Relaxed structures: F-43m GaAs(100) on Fm-3m NiO(100)

2 cells of GaAs(100) on 2 of NiO(100), with [001] along [01-1]; the film is strained by +4.0% and +3.8% in the plane and −3.5% along its normal. The learned potential PET-MAD placed the film on the substrate, for up to three pairs of terminations. DFT then relaxed up to 6 Å on each side of the interface, with the rest of the substrate held and the rest of the film rigid, and the same atoms of each slab alone.

The strained slab of F-43m GaAs(100) alone (16 As and 16 Ga atoms), relaxed in r2SCAN+rVV10:
32
Lattice="0 5.8625 0 -5.8727 0 0 0 0 33.6" pbc="T T F"
Ga -1.463 1.446 7.022
As -3.086 3.07 7.126
As -5.71 5.686 7.127
Ga -4.397 1.447 8.6
Ga -1.461 4.377 8.602
As -5.86 2.917 9.992
As -2.934 5.838 9.991
Ga -1.461 1.447 11.346
Ga -4.397 4.378 11.355
As -2.929 2.913 12.713
As -5.865 5.844 12.713
Ga -4.397 1.447 14.076
Ga -1.46 4.379 14.076
As -5.865 2.913 15.438
As -2.929 5.844 15.438
Ga -1.46 1.447 16.801
Ga -4.397 4.379 16.801
As -2.929 2.913 18.164
As -5.865 5.844 18.164
Ga -4.397 1.447 19.527
Ga -1.46 4.379 19.527
As -5.865 2.913 20.89
As -2.929 5.844 20.89
Ga -1.46 1.447 22.253
Ga -4.397 4.379 22.253
As -2.92 2.917 23.608
As -5.864 5.853 23.608
Ga -4.393 1.455 25.007
Ga -1.458 4.385 25.005
As -2.764 0.148 26.465
As -0.15 2.762 26.464
Ga -4.394 4.388 26.536

The interface (16 As, 16 Ga, 36 Ni and 36 O atoms), relaxed in r2SCAN+rVV10:
104
Lattice="0 5.8625 0 -5.8727 0 0 0 0 56" pbc="T T F"
O -4.407 1.442 6.935
O -1.47 1.442 6.935
Ni -2.939 2.907 6.949
Ni -0.003 2.907 6.949
O -4.407 4.373 6.935
O -1.471 4.373 6.935
Ni -2.939 5.839 6.946
Ni -0.003 5.839 6.946
Ni -4.407 1.441 9.045
Ni -1.471 1.441 9.045
Ni -4.407 4.372 9.045
Ni -1.471 4.372 9.045
O -2.939 2.906 9.067
O -0.003 2.906 9.067
O -2.938 5.838 9.064
O -0.002 5.838 9.064
Ni -2.937 2.906 11.149
Ni -0.001 2.906 11.149
Ni -2.938 5.838 11.148
Ni -0.001 5.838 11.148
O -4.405 1.441 11.166
O -1.469 1.441 11.166
O -4.406 4.372 11.167
O -1.469 4.372 11.167
Ni -4.404 1.44 13.258
Ni -1.468 1.44 13.258
O -2.936 2.906 13.258
O 0 2.906 13.258
Ni -4.404 4.371 13.258
Ni -1.468 4.371 13.258
O -2.936 5.837 13.258
O 0 5.837 13.258
O -4.404 1.445 15.332
O -1.468 1.445 15.332
Ni -2.936 2.911 15.332
Ni 0 2.911 15.332
O -4.404 4.376 15.332
O -1.468 4.376 15.332
Ni -2.936 5.842 15.332
Ni 0 5.842 15.332
Ni -4.404 1.45 17.407
Ni -1.468 1.45 17.407
O -2.936 2.916 17.407
O 0 2.916 17.407
Ni -4.404 4.382 17.407
Ni -1.468 4.382 17.407
O -2.936 5.847 17.407
O 0 5.847 17.407
O -4.403 1.452 19.489
O -1.464 1.452 19.488
Ni -5.87 2.919 19.491
Ni -2.934 2.919 19.491
O -4.403 4.385 19.489
O -1.464 4.386 19.489
Ni -5.869 5.849 19.5
Ni -2.934 5.849 19.49
Ni -4.403 1.454 21.582
Ni -1.459 1.453 21.576
O -5.867 2.922 21.567
O -2.932 2.922 21.561
Ni -4.403 4.393 21.585
Ni -1.46 4.393 21.584
O -5.867 5.853 21.601
O -2.932 5.851 21.567
Ni -2.936 0.009 23.617
O -4.392 1.476 23.625
O -1.473 1.48 23.602
Ni -5.867 2.94 23.617
Ni -2.932 2.939 23.617
O -4.39 4.39 23.629
O -1.472 4.391 23.623
Ni -5.858 5.85 23.747
As -0.508 0.446 26.19
Ga -4.8 1.012 27.861
Ga -1.08 4.721 27.852
As -5.852 2.904 29.131
As -2.975 5.772 29.126
Ga -1.529 1.456 30.486
Ga -4.429 4.354 30.56
As -2.965 2.89 31.91
As -0.05 5.844 31.882
Ga -4.438 1.43 33.258
Ga -1.502 4.361 33.258
As -0.034 2.895 34.621
As -2.97 5.827 34.621
Ga -1.502 1.43 35.984
Ga -4.438 4.361 35.984
As -2.97 2.895 37.347
As -0.034 5.827 37.347
Ga -4.438 1.43 38.71
Ga -1.502 4.361 38.71
As -0.034 2.895 40.072
As -2.97 5.827 40.072
Ga -1.502 1.43 41.435
Ga -4.438 4.361 41.435
As -2.97 2.895 42.798
As -0.034 5.827 42.798
Ga -4.457 1.415 44.164
Ga -1.487 4.38 44.165
As -2.975 5.827 45.549
As -0.038 2.894 45.553
Ga -1.887 1.807 46.805
Ga -4.058 3.976 46.804
As -2.968 2.9 48.564

The strained slab of F-43m GaAs(100) alone (16 As and 16 Ga atoms), relaxed in r2SCAN+rVV10:
32
Lattice="0 5.8625 0 -5.8727 0 0 0 0 35.84" pbc="T T F"
As -0.156 0.07 6.711
Ga -4.832 1.016 8.458
Ga -1.103 4.738 8.459
As -0.026 2.889 9.719
As -2.981 5.802 9.716
Ga -1.532 1.442 11.092
Ga -4.437 4.343 11.113
As -2.981 2.889 12.481
As -0.05 5.826 12.46
Ga -4.452 1.427 13.83
Ga -1.516 4.359 13.83
As -0.048 2.893 15.193
As -2.984 5.824 15.193
Ga -1.516 1.427 16.556
Ga -4.452 4.359 16.556
As -2.984 2.893 17.919
As -0.048 5.824 17.919
Ga -4.452 1.427 19.282
Ga -1.516 4.359 19.282
As -0.048 2.893 20.645
As -2.984 5.824 20.645
Ga -1.516 1.427 22.007
Ga -4.452 4.359 22.007
As -2.984 2.893 23.37
As -0.048 5.824 23.37
Ga -4.472 1.413 24.736
Ga -1.501 4.377 24.737
As -0.052 2.891 26.125
As -2.99 5.824 26.121
Ga -1.901 1.805 27.377
Ga -4.072 3.973 27.376
As -2.982 2.898 29.137
